Relaxed surfaces of DyMn6Ge6 (P6/mmm)

Miller indices refer to the conventional cell with roughly a = 5.2 Å, c = 8.2 Å. A slab's termination, or an adsorbate's site, needn't be the most stable one. Unless it was free, the lattice is the bulk crystal's, which may come from another functional.

A (0001) slab (2 Dy, 12 Ge and 12 Mn atoms, net moment 1.6 μB), relaxed in RPBE with the first 13 atoms held:
26
Lattice="5.2342 0 0 -2.6171 4.533 0 0 0 30.4655" pbc="T T F"
Ge 2.617 1.511 6.329
Ge 0 3.022 6.329
Ge 0 0 7.714
Mn 2.617 0 8.446
Mn -1.309 2.266 8.446
Mn 1.309 2.266 8.446
Dy 0 0 10.52
Ge 2.617 1.511 10.52
Ge 0 3.022 10.52
Mn 2.617 0 12.576
Mn -1.309 2.266 12.576
Mn 1.309 2.266 12.576
Ge 0 0 13.346
Ge 2.617 1.511 14.627
Ge 0 3.022 14.627
Ge 0 0 15.899
Mn 2.617 0 16.67
Mn -1.309 2.266 16.67
Mn 1.309 2.266 16.67
Dy 0 0 18.71
Ge 2.617 1.511 18.718
Ge 0 3.022 18.718
Mn 2.617 0 20.822
Mn -1.309 2.266 20.822
Mn 1.309 2.266 20.822
Ge 0 0 21.589

A (0001) slab (2 Dy, 12 Ge and 12 Mn atoms, net moment 1.6 μB), relaxed in RPBE with the first 13 atoms held:
26
Lattice="5.2342 0 0 -2.6171 4.533 0 0 0 30.4655" pbc="T T F"
Ge 0 0 6.384
Mn 2.617 0 7.15
Mn -1.309 2.266 7.15
Mn 1.309 2.266 7.15
Dy 0 0 9.263
Ge 2.617 1.511 9.255
Ge 0 3.022 9.255
Mn 2.617 0 11.302
Mn -1.309 2.266 11.302
Mn 1.309 2.266 11.302
Ge 0 0 12.072
Ge 2.617 1.511 13.346
Ge 0 3.022 13.346
Ge 0 0 14.607
Mn 2.617 0 15.402
Mn -1.309 2.266 15.402
Mn 1.309 2.266 15.402
Dy 0 0 17.397
Ge 2.617 1.511 17.467
Ge 0 3.022 17.467
Mn 2.617 0 19.531
Mn -1.309 2.266 19.531
Mn 1.309 2.266 19.531
Ge 0 0 20.214
Ge 2.617 1.511 21.643
Ge 0 3.022 21.643

A (0001) slab with H added as an adsorbate (6 Dy, 36 Ge, 1 H and 36 Mn atoms, net moment 4.3 μB), relaxed in RPBE with the first 39 atoms held:
79
Lattice="0 9.066 0 -7.8513 4.533 0 0 0 30.4655" pbc="T T F"
Ge -2.617 1.511 6.329
Ge -5.234 3.022 6.329
Ge 0 3.022 6.329
Ge -5.234 6.044 6.329
Ge 0 6.044 6.329
Ge -2.617 7.555 6.329
Ge 0 0 7.714
Ge -2.617 4.533 7.714
Ge -5.234 9.066 7.714
Mn -3.926 2.266 8.446
Mn -1.309 2.266 8.446
Mn -5.234 4.533 8.446
Mn 0 4.533 8.446
Mn -6.543 6.799 8.446
Mn -3.926 6.799 8.446
Mn -1.309 6.799 8.446
Mn -2.617 9.066 8.446
Mn -6.543 11.332 8.446
Dy 0 0 10.52
Ge -2.617 1.511 10.52
Ge -5.234 3.022 10.52
Ge 0 3.022 10.52
Dy -2.617 4.533 10.52
Ge -5.234 6.044 10.52
Ge 0 6.044 10.52
Ge -2.617 7.555 10.52
Dy -5.234 9.066 10.52
Mn -3.926 2.266 12.576
Mn -1.309 2.266 12.576
Mn -5.234 4.533 12.576
Mn 0 4.533 12.576
Mn -6.543 6.799 12.576
Mn -3.926 6.799 12.576
Mn -1.309 6.799 12.576
Mn -2.617 9.066 12.576
Mn -6.543 11.332 12.576
Ge 0 0 13.346
Ge -2.617 4.533 13.346
Ge -5.234 9.066 13.346
Ge -2.617 1.511 14.623
Ge -5.238 3.024 14.627
Ge -5.234 6.044 14.629
Ge 0 6.044 14.629
Ge -7.848 7.557 14.627
Ge -2.617 7.551 14.627
Ge 0 0 15.898
Ge -2.617 4.533 15.898
Ge -5.234 9.066 15.898
Mn -3.927 2.267 16.661
Mn -1.307 2.267 16.661
Mn -5.233 4.533 16.676
Mn -0.002 4.533 16.676
Mn -6.543 6.798 16.676
Mn -3.927 6.801 16.676
Mn -1.307 6.801 16.676
Mn -2.617 9.064 16.661
Mn -6.542 11.331 16.676
Ge -2.617 1.511 18.695
Ge -5.226 3.017 18.722
Ge -0.009 3.017 18.722
Dy -7.849 4.532 18.71
Dy -2.617 4.536 18.71
Ge -5.234 6.044 18.73
Ge 0 6.044 18.73
Ge -2.617 7.565 18.722
Dy -5.236 9.065 18.71
Mn -3.919 2.263 20.806
Mn -1.315 2.263 20.806
Mn -5.226 4.518 20.83
Mn -0.009 4.518 20.83
Mn -6.56 6.8 20.83
Mn -3.917 6.815 20.83
Mn -1.318 6.815 20.83
Mn -2.617 9.073 20.806
Mn -6.525 11.333 20.83
Ge -7.828 4.519 21.585
Ge -2.617 4.56 21.585
Ge -5.258 9.052 21.585
H -2.617 1.511 21.779

A (0001) slab with N added as an adsorbate (6 Dy, 36 Ge, 36 Mn and 1 N atoms, net moment 2.4 μB), relaxed in RPBE with the first 39 atoms held:
79
Lattice="0 9.066 0 -7.8513 4.533 0 0 0 30.4655" pbc="T T F"
Ge -2.617 1.511 6.329
Ge -5.234 3.022 6.329
Ge 0 3.022 6.329
Ge -5.234 6.044 6.329
Ge 0 6.044 6.329
Ge -2.617 7.555 6.329
Ge 0 0 7.714
Ge -2.617 4.533 7.714
Ge -5.234 9.066 7.714
Mn -3.926 2.266 8.446
Mn -1.309 2.266 8.446
Mn -5.234 4.533 8.446
Mn 0 4.533 8.446
Mn -6.543 6.799 8.446
Mn -3.926 6.799 8.446
Mn -1.309 6.799 8.446
Mn -2.617 9.066 8.446
Mn -6.543 11.332 8.446
Dy 0 0 10.52
Ge -2.617 1.511 10.52
Ge -5.234 3.022 10.52
Ge 0 3.022 10.52
Dy -2.617 4.533 10.52
Ge -5.234 6.044 10.52
Ge 0 6.044 10.52
Ge -2.617 7.555 10.52
Dy -5.234 9.066 10.52
Mn -3.926 2.266 12.576
Mn -1.309 2.266 12.576
Mn -5.234 4.533 12.576
Mn 0 4.533 12.576
Mn -6.543 6.799 12.576
Mn -3.926 6.799 12.576
Mn -1.309 6.799 12.576
Mn -2.617 9.066 12.576
Mn -6.543 11.332 12.576
Ge 0 0 13.346
Ge -2.617 4.533 13.346
Ge -5.234 9.066 13.346
Ge -2.617 1.511 14.622
Ge -5.238 3.024 14.627
Ge -5.234 6.044 14.627
Ge 0 6.044 14.627
Ge -7.847 7.557 14.627
Ge -2.617 7.55 14.627
Ge 0 0 15.9
Ge -2.617 4.533 15.9
Ge -5.234 9.066 15.9
Mn -3.927 2.267 16.66
Mn -1.308 2.267 16.66
Mn -5.234 4.535 16.676
Mn 0 4.535 16.676
Mn -6.542 6.798 16.676
Mn -3.927 6.799 16.676
Mn -1.307 6.799 16.676
Mn -2.617 9.065 16.66
Mn -6.544 11.331 16.676
Dy 0 0 18.717
Ge -2.617 1.511 18.683
Ge -5.228 3.018 18.717
Ge -0.007 3.018 18.717
Dy -2.617 4.533 18.717
Ge -5.234 6.044 18.736
Ge 0 6.044 18.736
Ge -2.617 7.563 18.717
Dy -5.234 9.066 18.717
Mn -3.902 2.253 20.806
Mn -1.332 2.253 20.806
Mn -5.166 4.51 20.833
Mn -0.068 4.51 20.833
Mn -6.597 6.752 20.833
Mn -3.94 6.87 20.833
Mn -1.294 6.87 20.833
Mn -2.617 9.093 20.806
Mn -6.489 11.285 20.833
Ge -7.669 4.428 21.592
Ge -2.617 4.744 21.592
Ge -5.417 8.961 21.592
N -2.617 1.511 21.852

A (0001) slab (6 Dy, 36 Ge and 36 Mn atoms, net moment 5.1 μB), relaxed in RPBE with the first 39 atoms held:
78
Lattice="0 9.066 0 -7.8513 4.533 0 0 0 30.4655" pbc="T T F"
Ge -2.617 1.511 6.329
Ge -5.234 3.022 6.329
Ge 0 3.022 6.329
Ge -5.234 6.044 6.329
Ge 0 6.044 6.329
Ge -2.617 7.555 6.329
Ge 0 0 7.714
Ge -2.617 4.533 7.714
Ge -5.234 9.066 7.714
Mn -3.926 2.266 8.446
Mn -1.309 2.266 8.446
Mn -5.234 4.533 8.446
Mn 0 4.533 8.446
Mn -6.543 6.799 8.446
Mn -3.926 6.799 8.446
Mn -1.309 6.799 8.446
Mn -2.617 9.066 8.446
Mn -6.543 11.332 8.446
Dy 0 0 10.52
Ge -2.617 1.511 10.52
Ge -5.234 3.022 10.52
Ge 0 3.022 10.52
Dy -2.617 4.533 10.52
Ge -5.234 6.044 10.52
Ge 0 6.044 10.52
Ge -2.617 7.555 10.52
Dy -5.234 9.066 10.52
Mn -3.926 2.266 12.576
Mn -1.309 2.266 12.576
Mn -5.234 4.533 12.576
Mn 0 4.533 12.576
Mn -6.543 6.799 12.576
Mn -3.926 6.799 12.576
Mn -1.309 6.799 12.576
Mn -2.617 9.066 12.576
Mn -6.543 11.332 12.576
Ge 0 0 13.346
Ge -2.617 4.533 13.346
Ge -5.234 9.066 13.346
Ge -2.617 1.511 14.627
Ge -5.234 3.022 14.627
Ge 0 3.022 14.627
Ge -5.234 6.044 14.627
Ge 0 6.044 14.627
Ge -2.617 7.555 14.627
Ge 0 0 15.9
Ge -2.617 4.533 15.9
Ge -5.234 9.066 15.9
Mn -3.926 2.266 16.671
Mn -1.309 2.266 16.671
Mn -5.234 4.533 16.671
Mn 0 4.533 16.671
Mn -6.543 6.8 16.671
Mn -3.926 6.799 16.671
Mn -1.309 6.799 16.671
Mn -2.617 9.066 16.671
Mn -6.543 11.332 16.671
Dy 0 0 18.714
Ge -2.617 1.511 18.721
Ge -5.234 3.022 18.72
Ge 0 3.022 18.72
Dy -2.617 4.533 18.714
Ge -5.234 6.044 18.72
Ge 0 6.044 18.72
Ge -2.617 7.556 18.72
Dy -5.235 9.066 18.714
Mn -3.926 2.267 20.823
Mn -1.308 2.267 20.823
Mn -5.235 4.533 20.822
Mn 0 4.533 20.822
Mn -6.543 6.8 20.822
Mn -3.926 6.799 20.822
Mn -1.309 6.799 20.822
Mn -2.617 9.066 20.823
Mn -6.543 11.333 20.822
Ge -0.001 0 21.596
Ge -2.617 4.532 21.596
Ge -5.234 9.066 21.596
